Relaxed point defects in GaBO3 (R-3c)

Each is one defect in a periodic cell, named by the atoms that it adds and removes. Nearby atoms may have rearranged, and its site needn't be the most stable one. Unless it was free, the lattice is the bulk crystal's, which may come from another functional.

Ga in place of one O atom (B22Ga23O65, charge +2, atomic moments summing to 0.8 μB), loosely relaxed in r2SCAN:
110
Lattice="-2.2861 -1.3199 9.4656 -9.1444 2.6398 -4.7328 2.2861 -9.2391 -4.7328" pbc="T T T"
Ga -6.841 -3.983 -7.122
O -7.492 -5.427 -5.888
O -3.046 -5.421 -5.897
O -5.259 -3.863 -5.892
O -7.768 -2.677 -5.931
B -6.948 -6.634 -5.833
B -2.293 -6.576 -5.821
O -2.991 -7.762 -5.683
Ga -4.914 -7.468 -5.717
Ga -6.868 -1.411 -4.812
Ga -4.56 -5.123 -4.574
O -8.593 1.168 -3.797
O -5.894 -0.105 -3.725
O 0.691 -9.122 -3.533
O -1.363 -7.92 -3.494
B 0.008 -7.924 -3.516
O 0.704 -6.737 -3.536
O -1.605 -5.154 -3.538
O -6.179 -5.136 -3.507
O -8.244 -3.952 -3.533
B -6.872 -3.943 -3.52
O -3.642 -3.913 -3.477
B -2.261 -3.946 -3.513
O -6.167 -2.764 -3.547
O -8.439 -1.173 -3.535
O -3.839 -1.208 -3.533
B -4.554 -7.941 -3.354
O -3.894 -6.725 -3.447
Ga -6.872 1.329 -3.207
Ga -6.878 -6.576 -2.338
Ga -2.249 -6.589 -2.331
Ga -4.598 -2.595 -2.316
O -0.881 -9.254 -1.163
O -2.926 -8.049 -1.16
O -0.681 -6.488 -1.157
O -5.258 -6.442 -1.207
O -7.78 -5.278 -1.154
B -4.575 -5.25 -1.185
O -3.196 -5.274 -1.17
B -0.003 -5.294 -1.172
O -5.267 -4.06 -1.173
O -0.684 -4.099 -1.159
O -7.551 -2.491 -1.178
O -3.004 -2.506 -1.165
B -2.319 -1.316 -1.193
O -0.948 -1.317 -1.228
O -5.504 -1.249 -1.171
O -2.997 -0.113 -1.162
O -9.81 1.402 -1.185
B -6.872 -1.297 -1.104
O -7.606 -0.134 -0.951
Ga -4.482 -7.869 -0.071
Ga -2.319 -3.978 0.003
Ga -6.865 -3.928 -0.004
Ga -0.035 -7.913 0.052
Ga -9.234 -0.129 0.098
Ga -4.54 -0.015 0.082
O -6.101 -7.679 0.954
B -6.85 -6.53 1.11
B -0.073 -2.689 1.102
O 0.699 -9.364 1.175
O -1.612 -7.789 1.214
O -8.213 -6.661 1.22
O -3.666 -6.591 1.197
B -2.288 -6.587 1.214
O -1.595 -5.403 1.197
O -6.183 -5.349 1.19
O -8.462 -3.867 1.188
O -3.899 -3.84 1.193
B -9.156 -2.681 1.216
B -4.584 -2.653 1.196
O -1.432 -2.681 1.189
O -5.959 -2.63 1.185
O -8.465 -1.493 1.238
O -3.891 -1.46 1.21
O -8.217 1.32 1.197
O -6.146 0.125 1.308
Ga -2.322 -9.232 2.376
Ga -4.571 -5.28 2.367
Ga -0.006 -5.269 2.378
Ga -6.846 -1.354 2.401
Ga -2.312 -1.338 2.357
O -0.711 -9.084 3.534
B -6.841 -3.987 3.545
B -2.308 -3.979 3.547
O -7.535 -2.807 3.528
O -9.819 -1.204 3.511
B -9.146 -0.002 3.459
O -7.767 0.017 3.514
O -9.855 1.183 3.495
O -3.217 -7.904 3.572
B -0.013 -7.894 3.556
O -0.697 -6.708 3.559
O -2.996 -5.168 3.558
O -5.471 -3.985 3.566
O -0.93 -3.98 3.563
O -2.977 -2.776 3.553
O -5.253 -1.199 3.594
B -4.544 -0.02 3.574
Ga -0.09 -10.52 4.638
Ga -2.284 -6.597 4.748
Ga -4.545 -2.651 4.74
O -1.387 -5.297 5.933
O -3.86 -4.085 5.927
O -1.628 -2.513 5.931
B -6.801 -1.35 5.868
O -3.673 -1.298 5.924
B -2.302 -1.306 5.924
O -6.218 -0.114 5.948
Ga -2.302 -3.976 7.118

Ga in place of one O atom (B22Ga23O65, charge +4, atomic moments summing to 0.7 μB), loosely relaxed in r2SCAN:
110
Lattice="-2.2861 -1.3199 9.4656 -9.1444 2.6398 -4.7328 2.2861 -9.2391 -4.7328" pbc="T T T"
Ga -6.849 -3.911 -7.174
O -3.133 -7.764 -5.956
B -7.389 -6.574 -5.981
O -7.762 -2.654 -5.951
B -2.367 -6.553 -5.92
O -3.092 -5.389 -5.879
O -7.53 -5.325 -5.883
O -5.273 -3.824 -5.924
Ga -4.959 -7.5 -5.334
Ga -6.872 -1.392 -4.813
Ga -4.525 -4.977 -4.595
O -5.864 -0.117 -3.712
O -1.386 -7.921 -3.56
O 0.681 -6.735 -3.558
O -6.157 -5.147 -3.573
O -6.146 -2.769 -3.561
O -8.496 1.202 -3.608
O 0.696 -9.122 -3.483
B -0.006 -7.924 -3.538
O -3.877 -6.759 -3.527
O -1.593 -5.146 -3.542
O -8.231 -3.949 -3.533
B -6.857 -3.942 -3.547
B -2.218 -3.923 -3.499
O -8.428 -1.177 -3.549
O -3.809 -1.214 -3.542
O -3.601 -3.882 -3.447
B -4.51 -7.976 -3.263
Ga -6.762 1.257 -3.008
Ga -2.219 -6.573 -2.334
Ga -6.904 -6.532 -2.321
Ga -4.575 -2.589 -2.314
O -0.869 -9.243 -1.18
O -2.934 -8.04 -1.194
O -5.258 -6.461 -1.238
O -0.675 -6.478 -1.157
O -7.794 -5.254 -1.161
B -4.571 -5.258 -1.202
O -3.195 -5.28 -1.189
B 0.005 -5.278 -1.182
O -5.27 -4.068 -1.195
O -0.681 -4.09 -1.173
O -7.559 -2.454 -1.192
O -2.979 -2.495 -1.165
B -6.863 -1.284 -1.164
B -2.291 -1.308 -1.178
O -0.916 -1.302 -1.176
O -5.499 -1.237 -1.185
O -2.986 -0.107 -1.162
O -9.779 1.4 -1.22
O -7.605 -0.07 -1.124
Ga -4.495 -7.874 -0.054
Ga -2.297 -3.973 -0.013
Ga -6.863 -3.933 -0.025
Ga -4.527 -0.025 0.035
Ga -0.112 -7.861 0.111
Ga -9.267 -0.197 0.088
O 0.714 -9.34 1.146
O -6.119 -7.727 1.084
O -8.18 1.332 1.096
O -1.65 -7.775 1.232
B -6.862 -6.552 1.165
O -3.695 -6.577 1.192
B -2.32 -6.566 1.219
O -6.186 -5.374 1.171
O -1.604 -5.396 1.189
O -8.456 -3.843 1.153
O -3.892 -3.834 1.169
B -9.155 -2.663 1.19
B -4.605 -2.668 1.156
O -1.388 -2.652 1.175
B -0.023 -2.665 1.155
O -5.974 -2.649 1.166
O -8.446 -1.475 1.211
O -3.923 -1.466 1.159
O -8.23 -6.655 1.265
O -6.137 0.097 1.275
Ga -4.586 -5.244 2.342
Ga -2.397 -1.389 2.273
Ga -2.318 -9.235 2.381
Ga -0.006 -5.275 2.357
Ga -6.83 -1.371 2.403
O -3.302 -7.925 3.544
O -0.72 -6.705 3.548
O -3.01 -5.166 3.539
B -6.842 -3.951 3.521
B -2.317 -3.983 3.526
O -0.935 -3.979 3.536
O -7.542 -2.777 3.518
O -2.97 -2.767 3.533
O -9.814 -1.172 3.541
B -9.138 0.025 3.48
O -7.753 0.054 3.467
O -9.837 1.216 3.516
O -0.714 -9.087 3.551
B -0.032 -7.889 3.56
O -5.474 -3.967 3.558
O -5.238 -1.195 3.57
B -4.538 -0.01 3.554
Ga -0.043 -10.52 4.681
Ga -2.304 -6.593 4.728
Ga -4.527 -2.638 4.74
B -6.764 -1.36 5.843
O -1.379 -5.275 5.917
O -3.819 -4.066 5.925
O -1.605 -2.487 5.934
O -3.657 -1.285 5.929
B -2.291 -1.286 5.921
O -6.194 -0.12 5.913
Ga -2.282 -3.956 7.136

Ga in place of one O atom (B22Ga23O65, charge -2, atomic moments summing to 0.7 μB), loosely relaxed in r2SCAN:
110
Lattice="-2.2861 -1.3199 9.4656 -9.1444 2.6398 -4.7328 2.2861 -9.2391 -4.7328" pbc="T T T"
Ga -6.853 -4.012 -7.068
O -7.731 -5.429 -5.951
O -5.317 -3.753 -5.963
B -7.113 -6.67 -5.85
B -2.135 -6.597 -5.911
O -7.789 -2.648 -5.918
O -2.721 -7.801 -5.834
Ga -5.213 -6.904 -5.66
Ga -6.855 -1.356 -4.785
Ga -4.492 -5.197 -4.512
O -8.519 1.121 -3.775
B -4.561 -7.857 -3.693
O -5.912 -0.043 -3.659
O 0.689 -9.141 -3.583
O -6.182 -2.748 -3.55
O -8.466 -1.214 -3.566
O -1.336 -7.936 -3.48
B 0.026 -7.936 -3.527
O 0.72 -6.743 -3.527
O -1.578 -5.149 -3.526
O -8.278 -3.93 -3.539
B -6.901 -3.932 -3.471
B -2.239 -3.95 -3.499
O -3.862 -1.204 -3.54
O -3.616 -3.9 -3.448
O -6.221 -5.085 -3.343
O -3.84 -6.735 -3.229
Ga -6.825 1.325 -2.738
Ga -6.839 -6.613 -2.35
Ga -2.258 -6.632 -2.309
Ga -9.151 -2.628 -2.338
Ga -4.604 -2.602 -2.322
O -0.94 -9.267 -1.165
B -9.136 -5.289 -1.161
B -0.016 -5.268 -1.168
B -4.561 -5.25 -1.151
O -0.691 -4.072 -1.176
O -7.532 -2.603 -1.193
O -2.981 -2.517 -1.17
O -5.519 -1.306 -1.191
B -2.28 -1.338 -1.198
O -0.911 -1.332 -1.228
O -2.956 -0.154 -1.187
O -2.95 -8.078 -1.106
O -5.267 -6.415 -1.143
O -0.72 -6.446 -1.142
O -7.769 -5.319 -1.128
O -3.184 -5.261 -1.122
O -5.234 -4.048 -1.129
B -6.907 -1.364 -1.135
O -7.671 -0.27 -1.101
Ga -4.534 -7.885 -0.067
Ga -0.043 -7.913 0.036
Ga -6.867 -3.982 0.016
Ga -2.308 -3.972 0.01
Ga -9.169 0.001 0.028
Ga -4.586 0.018 0.018
O -6.124 -7.728 0.934
B -6.834 -6.58 1.126
B -0.046 -2.684 1.104
O 0.667 -9.364 1.204
O -1.588 -7.795 1.211
O -8.211 -6.644 1.215
O -3.638 -6.6 1.158
B -2.277 -6.602 1.203
O -6.175 -5.378 1.201
O -1.598 -5.406 1.214
O -8.47 -3.858 1.183
O -3.9 -3.838 1.21
B -9.142 -2.665 1.196
B -4.601 -2.657 1.185
O -1.422 -2.685 1.17
O -5.969 -2.646 1.184
O -8.471 -1.476 1.195
O -3.91 -1.464 1.169
O -6.158 0.124 1.159
O -8.277 1.259 1.312
Ga -6.862 -1.264 2.327
Ga -2.366 -1.349 2.333
Ga -2.286 -9.264 2.383
Ga -4.56 -5.297 2.371
O -5.074 -6.731 3.449
B -6.883 -3.927 3.503
O -3.032 -2.811 3.539
O -7.535 -2.715 3.523
O -9.808 -1.208 3.495
B -9.136 0.001 3.503
O -7.764 0.005 3.54
O -9.859 1.17 3.513
O -0.675 -9.125 3.553
O -3.029 -7.905 3.559
O -0.661 -6.729 3.57
O -2.966 -5.169 3.573
O -5.502 -3.975 3.563
B -2.305 -3.977 3.56
O -0.936 -3.973 3.561
O -0.939 -1.265 3.565
O -5.277 -1.223 3.553
B -4.586 -0.037 3.587
Ga -4.582 -2.672 4.725
Ga -2.255 -6.602 4.752
O -1.377 -5.294 5.93
O -3.844 -4.083 5.924
O -1.623 -2.518 5.908
B -6.82 -1.33 5.878
O -3.676 -1.324 5.907
B -2.299 -1.318 5.911
O -6.163 -0.132 5.91
Ga -2.267 -3.955 7.098
Ga -2.299 -1.323 9.437

B in place of one O atom (B23Ga22O65, charge +1), loosely relaxed in r2SCAN:
110
Lattice="-2.2861 -1.3199 9.4656 -9.1444 2.6398 -4.7328 2.2861 -9.2391 -4.7328" pbc="T T T"
B -5.95 -6.842 -7.273
Ga -6.887 -3.948 -6.998
B -7.133 -6.658 -6.197
B -2.236 -6.58 -5.855
O -7.603 -5.41 -5.856
O -3.011 -5.434 -5.896
O -5.256 -3.876 -5.872
O -7.772 -2.622 -5.855
O -2.852 -7.809 -5.82
Ga -6.855 -1.281 -4.698
Ga -4.487 -5.158 -4.586
O 0.676 -9.117 -3.578
B -4.569 -7.905 -3.579
O -3.874 -6.706 -3.593
O -6.156 -5.129 -3.569
O -8.615 1.326 -3.645
O -1.357 -7.895 -3.525
B 0.016 -7.914 -3.533
O 0.736 -6.736 -3.521
O -1.585 -5.144 -3.538
O -8.226 -3.944 -3.5
B -6.855 -3.933 -3.536
O -3.62 -3.906 -3.482
B -2.239 -3.934 -3.512
O -6.165 -2.741 -3.534
O -3.871 -1.194 -3.541
O -8.456 -1.092 -3.514
O -5.92 0.02 -3.509
Ga -6.843 -6.597 -2.384
Ga -2.26 -6.586 -2.35
Ga -9.134 -2.605 -2.343
Ga -4.596 -2.6 -2.327
Ga -6.636 1.281 -2.192
O -5.242 -6.459 -1.257
O -0.945 -1.353 -1.257
O -0.922 -9.237 -1.188
O -2.956 -8.037 -1.202
O -0.689 -6.459 -1.159
B -9.136 -5.258 -1.165
B -4.571 -5.265 -1.204
O -3.192 -5.273 -1.188
O -5.266 -4.077 -1.184
O -0.69 -4.072 -1.165
O -7.545 -2.533 -1.162
O -3.001 -2.52 -1.171
B -2.319 -1.335 -1.214
O -2.972 -0.128 -1.186
O -7.766 -5.318 -1.111
B -0.007 -5.266 -1.145
B -6.863 -1.338 -1.119
O -5.483 -1.309 -1.141
O -7.548 -0.158 -1.094
Ga -4.49 -7.902 -0.068
Ga -0.01 -7.918 0.045
Ga -6.859 -3.964 0.008
Ga -2.3 -3.973 0.002
Ga -9.161 -0.007 0.015
Ga -4.535 -0.02 0.06
O -5.967 -7.766 1.034
O -8.228 1.368 1.094
O 0.683 -9.352 1.241
O -1.582 -7.773 1.2
B -6.689 -6.65 1.152
O -3.627 -6.571 1.19
B -2.259 -6.571 1.204
O -6.164 -5.395 1.178
O -1.564 -5.382 1.199
O -8.451 -3.883 1.231
O -3.896 -3.839 1.184
B -9.129 -2.676 1.218
O -5.969 -2.652 1.199
B -4.597 -2.66 1.189
O -1.43 -2.64 1.187
B -0.067 -2.592 1.183
O -8.456 -1.478 1.21
O -3.909 -1.463 1.198
O -6.161 0.15 1.205
O -8.084 -6.852 1.401
Ga -2.298 -9.229 2.34
Ga -4.554 -5.283 2.367
Ga -2.37 -1.365 2.377
Ga -6.868 -1.32 2.374
O -0.713 -9.08 3.545
O -7.764 0.006 3.512
B -4.575 -0.005 3.543
O -9.835 1.205 3.535
O -3.158 -7.88 3.566
O -0.668 -6.709 3.569
O -2.978 -5.175 3.565
B -6.86 -3.976 3.569
O -5.488 -3.986 3.568
B -2.304 -3.977 3.565
O -0.926 -3.963 3.57
O -7.553 -2.79 3.572
O -3.022 -2.805 3.552
O -9.838 -1.174 3.592
O -5.273 -1.192 3.551
B -9.136 0.013 3.558
O -0.892 -1.231 3.657
Ga -4.575 -2.634 4.742
Ga -2.254 -6.592 4.754
O -1.363 -5.307 5.946
O -3.846 -4.072 5.924
O -1.584 -2.514 5.941
B -6.826 -1.312 5.918
O -3.649 -1.309 5.904
B -2.272 -1.318 5.919
O -6.134 -0.125 5.912
Ga -2.253 -3.975 7.092
Ga -2.39 -1.341 9.257

B in place of one O atom (B23Ga22O65, charge +3), loosely relaxed in r2SCAN:
110
Lattice="-2.2861 -1.3199 9.4656 -9.1444 2.6398 -4.7328 2.2861 -9.2391 -4.7328" pbc="T T T"
Ga -6.84 -3.971 -7.098
O -3.049 -7.778 -5.976
B -6.822 -6.607 -5.948
B -2.343 -6.585 -5.93
O -7.457 -5.45 -5.934
O -3.063 -5.408 -5.915
O -5.248 -3.858 -5.877
O -7.752 -2.653 -5.918
Ga -6.851 -1.349 -4.762
Ga -4.492 -5.15 -4.608
O -5.894 -0.028 -3.658
B -4.46 -7.951 -3.62
O -1.373 -7.914 -3.554
O -3.877 -6.73 -3.567
O -6.151 -5.169 -3.553
O -8.433 1.215 -3.556
O 0.698 -9.117 -3.513
B 0.006 -7.917 -3.534
O 0.698 -6.728 -3.539
O -1.596 -5.145 -3.532
O -8.213 -3.973 -3.545
B -6.836 -3.956 -3.549
O -3.626 -3.91 -3.482
B -2.247 -3.933 -3.506
O -6.153 -2.768 -3.534
O -8.425 -1.175 -3.534
O -3.842 -1.196 -3.543
B -9.124 0.009 -3.545
Ga -6.701 1.328 -2.669
Ga -2.252 -6.591 -2.343
Ga -6.926 -6.475 -2.263
Ga -4.576 -2.595 -2.336
O -0.853 -9.257 -1.183
O -2.926 -8.047 -1.197
O -5.266 -6.453 -1.244
O -0.662 -6.496 -1.166
B -4.576 -5.25 -1.2
O -3.201 -5.273 -1.185
B 0.015 -5.299 -1.162
O -5.274 -4.057 -1.184
O -2.981 -2.492 -1.165
O -7.593 -2.38 -1.155
B -2.293 -1.3 -1.168
B -6.878 -1.224 -1.175
O -5.524 -1.222 -1.204
O -2.976 -0.101 -1.182
O -7.598 0.054 -1.234
O -7.799 -5.211 -1.129
O -0.686 -4.111 -1.143
O -0.917 -1.305 -1.143
O -9.698 1.364 -1.058
B -8.173 1.318 -0.721
Ga -4.51 -7.89 -0.061
Ga -0.008 -7.923 0.03
Ga -2.298 -3.962 0.01
Ga -6.852 -3.907 0.011
Ga -4.535 0.024 -0.02
Ga -9.442 -0.378 0.229
O -8.14 1.257 0.748
O -6.119 -7.742 1.098
O -3.9 -1.443 1.15
O 0.725 -9.363 1.207
O -1.591 -7.779 1.198
O -8.209 -6.642 1.249
B -6.84 -6.563 1.166
O -3.663 -6.589 1.172
B -2.285 -6.586 1.189
O -6.169 -5.375 1.168
O -1.593 -5.395 1.188
O -8.451 -3.879 1.203
O -3.882 -3.821 1.187
O -5.956 -2.628 1.179
B -4.582 -2.641 1.166
O -1.355 -2.628 1.21
O -6.116 0.102 1.187
B -9.146 -2.715 1.255
O -8.432 -1.52 1.26
Ga -4.588 -5.273 2.348
Ga 0.001 -5.287 2.335
Ga -2.362 -1.34 2.285
Ga -2.309 -9.202 2.374
Ga -6.803 -1.34 2.417
O -7.754 0.059 3.443
O -3.02 -5.16 3.543
B -2.343 -3.978 3.512
O -0.951 -3.992 3.53
O -7.532 -2.785 3.548
B -9.133 0.027 3.514
O -9.823 1.227 3.525
O -0.695 -9.083 3.569
O -3.257 -7.905 3.553
B -0.039 -7.875 3.588
O -0.721 -6.689 3.562
B -6.838 -3.974 3.564
O -5.466 -3.968 3.564
O -2.961 -2.752 3.553
O -9.82 -1.166 3.565
O -5.223 -1.193 3.562
B -4.526 -0.005 3.551
Ga -0.013 -10.535 4.728
Ga -2.312 -6.603 4.742
Ga -4.549 -2.642 4.75
O -1.371 -5.265 5.932
O -3.842 -4.071 5.946
B -6.797 -1.328 5.863
O -3.67 -1.276 5.935
O -6.165 -0.112 5.887
O -1.665 -2.505 6.044
B -2.311 -1.279 5.978
Ga -2.323 -3.985 7.206

B in place of one O atom (B23Ga22O65, charge +5), loosely relaxed in r2SCAN:
110
Lattice="-2.2861 -1.3199 9.4656 -9.1444 2.6398 -4.7328 2.2861 -9.2391 -4.7328" pbc="T T T"
Ga -6.795 -3.934 -7.031
B -7.564 -6.437 -6.571
O -3.115 -7.768 -5.993
B -2.384 -6.583 -5.937
O -3.094 -5.404 -5.914
O -7.485 -5.322 -5.875
O -7.753 -2.603 -5.946
O -5.228 -3.839 -5.845
Ga -6.838 -1.352 -4.779
Ga -4.454 -5.087 -4.552
B -4.439 -7.886 -3.699
O -5.855 -0.065 -3.713
O -3.823 -6.689 -3.565
O -8.43 -1.161 -3.56
B -9.124 0.023 -3.569
O -8.389 1.214 -3.628
O -1.327 -7.963 -3.512
O 0.725 -6.731 -3.518
O -6.12 -5.134 -3.543
O -1.551 -5.147 -3.521
O -8.193 -3.957 -3.537
B -6.813 -3.933 -3.544
B -2.192 -3.928 -3.476
O -6.139 -2.743 -3.529
O -3.804 -1.198 -3.506
B 0.013 -7.867 -3.396
O -3.568 -3.879 -3.442
O 0.813 -9.094 -3.071
Ga -6.651 1.259 -2.754
Ga -2.254 -6.585 -2.319
Ga -6.894 -6.44 -2.308
Ga -4.567 -2.583 -2.317
O -9.477 1.554 -1.352
O -7.476 -7.998 -1.263
O -5.251 -6.447 -1.26
O -7.635 0.053 -1.273
O -2.9 -8.053 -1.189
O -0.658 -6.487 -1.155
O -3.192 -5.268 -1.175
B 0.014 -5.288 -1.162
B -4.566 -5.247 -1.199
O -5.259 -4.047 -1.173
B -6.907 -1.243 -1.172
O -5.555 -1.211 -1.216
O -0.836 -9.298 -1.134
O -7.792 -5.228 -1.124
O -0.694 -4.103 -1.134
O -2.967 -2.471 -1.145
O -7.631 -2.387 -1.143
B -2.299 -1.275 -1.11
O -0.917 -1.261 -1.073
O -2.964 -0.071 -1.095
B -8.398 1.045 -0.655
Ga -8.995 -7.886 -0.095
Ga -4.49 -7.877 -0.08
Ga -2.307 -3.971 0.009
Ga -6.835 -3.933 -0.008
Ga -4.575 0.042 -0.032
Ga -0.023 -7.889 0.091
Ga -9.756 -0.867 0.349
O -8.103 1.446 0.61
O -6.109 -7.761 1.084
B -4.613 -2.662 1.141
O -3.945 -1.446 1.122
O -6.147 0.14 1.142
O 0.742 -9.349 1.183
O -1.595 -7.774 1.236
B -6.831 -6.588 1.189
O -3.673 -6.592 1.174
B -2.298 -6.584 1.2
O -6.176 -5.395 1.169
O -1.598 -5.397 1.181
O -8.407 -3.94 1.229
O -3.876 -3.817 1.213
O -5.974 -2.642 1.166
O -1.365 -2.599 1.196
O -8.209 -6.69 1.313
B -9.048 -2.773 1.316
O -8.357 -1.561 1.284
Ga -4.623 -5.293 2.345
Ga 0.017 -5.305 2.289
Ga -2.517 -1.494 2.298
Ga -2.319 -9.204 2.396
Ga -6.755 -1.319 2.422
B -2.395 -4.035 3.431
O -0.992 -3.991 3.396
O -7.715 0.061 3.424
O -3.044 -5.207 3.527
O -7.512 -2.774 3.541
O -9.799 -1.151 3.526
B -9.086 0.028 3.467
O -0.688 -9.096 3.62
O -3.297 -7.93 3.567
B -0.03 -7.881 3.611
O -0.719 -6.699 3.577
B -6.814 -3.955 3.576
O -5.444 -3.964 3.582
O -2.97 -2.794 3.593
O -5.199 -1.205 3.569
B -4.508 -0.012 3.581
Ga -2.325 -6.653 4.712
Ga -4.55 -2.654 4.796
B -6.761 -1.338 5.848
O -1.286 -5.216 5.875
O -6.156 -0.114 5.895
O -3.776 -4.069 5.972
O -3.664 -1.273 5.968
B -2.306 -1.248 5.975
O -1.656 -2.476 6.082
Ga -2.363 -3.938 7.314

B in place of one O atom (B23Ga22O65, charge -1), loosely relaxed in r2SCAN:
110
Lattice="-2.2861 -1.3199 9.4656 -9.1444 2.6398 -4.7328 2.2861 -9.2391 -4.7328" pbc="T T T"
Ga -6.864 -3.953 -7.074
O -7.71 -5.388 -5.964
O -2.841 -7.81 -5.878
B -7.033 -6.597 -5.919
B -5.437 -6.596 -5.918
B -2.2 -6.602 -5.915
O -5.298 -3.774 -5.942
O -7.784 -2.624 -5.91
Ga -4.552 -5.31 -4.696
Ga -6.868 -1.306 -4.728
Ga -9.137 2.622 -4.737
O -8.487 1.149 -3.692
O 0.696 -9.127 -3.569
O -3.665 -3.972 -3.559
B -2.285 -3.972 -3.557
O -8.475 -1.203 -3.558
B -4.526 -7.922 -3.532
O -1.346 -7.927 -3.52
B 0.025 -7.925 -3.542
O 0.712 -6.729 -3.546
O -1.583 -5.154 -3.543
O -8.266 -3.94 -3.542
B -6.886 -3.937 -3.502
O -6.188 -2.743 -3.543
O -3.894 -1.193 -3.545
O -5.949 0.021 -3.546
O -3.822 -6.759 -3.423
O -6.203 -5.102 -3.415
Ga -6.852 -6.584 -2.369
Ga -4.587 -2.64 -2.364
Ga -6.838 1.351 -2.405
Ga -2.26 -6.608 -2.342
O -0.938 -9.25 -1.176
O -2.972 -8.055 -1.154
O -5.255 -6.454 -1.199
O -0.714 -6.444 -1.163
B -9.139 -5.286 -1.16
B -4.568 -5.267 -1.184
O -3.191 -5.27 -1.172
B -0.012 -5.26 -1.175
O -5.245 -4.069 -1.157
O -0.696 -4.067 -1.184
O -7.542 -2.549 -1.184
O -2.978 -2.523 -1.195
B -6.866 -1.345 -1.165
O -5.486 -1.327 -1.178
B -2.279 -1.338 -1.203
O -0.907 -1.332 -1.221
O -7.575 -0.184 -1.158
O -2.958 -0.146 -1.193
O -7.768 -5.3 -1.129
Ga -4.551 -7.905 -0.027
Ga -0.039 -7.906 0.015
Ga -6.86 -3.965 0.007
Ga -2.301 -3.967 -0.001
Ga -9.146 0.002 -0.025
Ga -4.553 0.005 -0.002
O -6.122 -7.764 1.04
B -0.03 -2.653 1.131
O -8.195 1.364 1.094
O 0.681 -9.359 1.2
O -1.594 -7.792 1.195
B -6.818 -6.597 1.158
O -3.649 -6.595 1.169
B -2.283 -6.597 1.19
O -6.161 -5.388 1.187
O -1.598 -5.404 1.193
O -8.46 -3.829 1.187
O -3.892 -3.833 1.192
O -1.411 -2.659 1.175
B -9.144 -2.637 1.182
O -5.959 -2.642 1.186
B -4.585 -2.647 1.182
O -3.895 -1.454 1.174
O -8.46 -1.444 1.175
O -6.154 0.107 1.185
O -8.2 -6.641 1.264
Ga -2.273 -9.256 2.371
Ga -4.562 -5.286 2.371
Ga -0.005 -5.274 2.375
Ga -6.867 -1.316 2.356
Ga -2.329 -1.334 2.353
O -5.129 -6.716 3.513
O -5.498 -3.953 3.549
B -2.293 -3.961 3.55
O -0.917 -3.956 3.545
B -6.878 -3.932 3.535
O -3.005 -2.786 3.545
O -9.819 -1.194 3.517
O -5.278 -1.205 3.548
B -9.141 0.004 3.517
O -7.765 0.018 3.502
O -9.835 1.192 3.505
O -0.674 -9.124 3.566
O -3.101 -7.926 3.552
O -0.675 -6.73 3.557
O -2.963 -5.156 3.555
O -7.551 -2.727 3.557
O -0.847 -1.209 3.594
B -4.59 -0.014 3.562
Ga -2.27 -6.601 4.732
Ga -4.587 -2.649 4.729
O -1.378 -5.277 5.912
O -3.892 -4.092 5.907
O -1.592 -2.511 5.906
B -6.856 -1.311 5.922
O -3.66 -1.326 5.907
B -2.281 -1.319 5.909
O -6.155 -0.129 5.91
Ga -2.282 -3.957 7.086
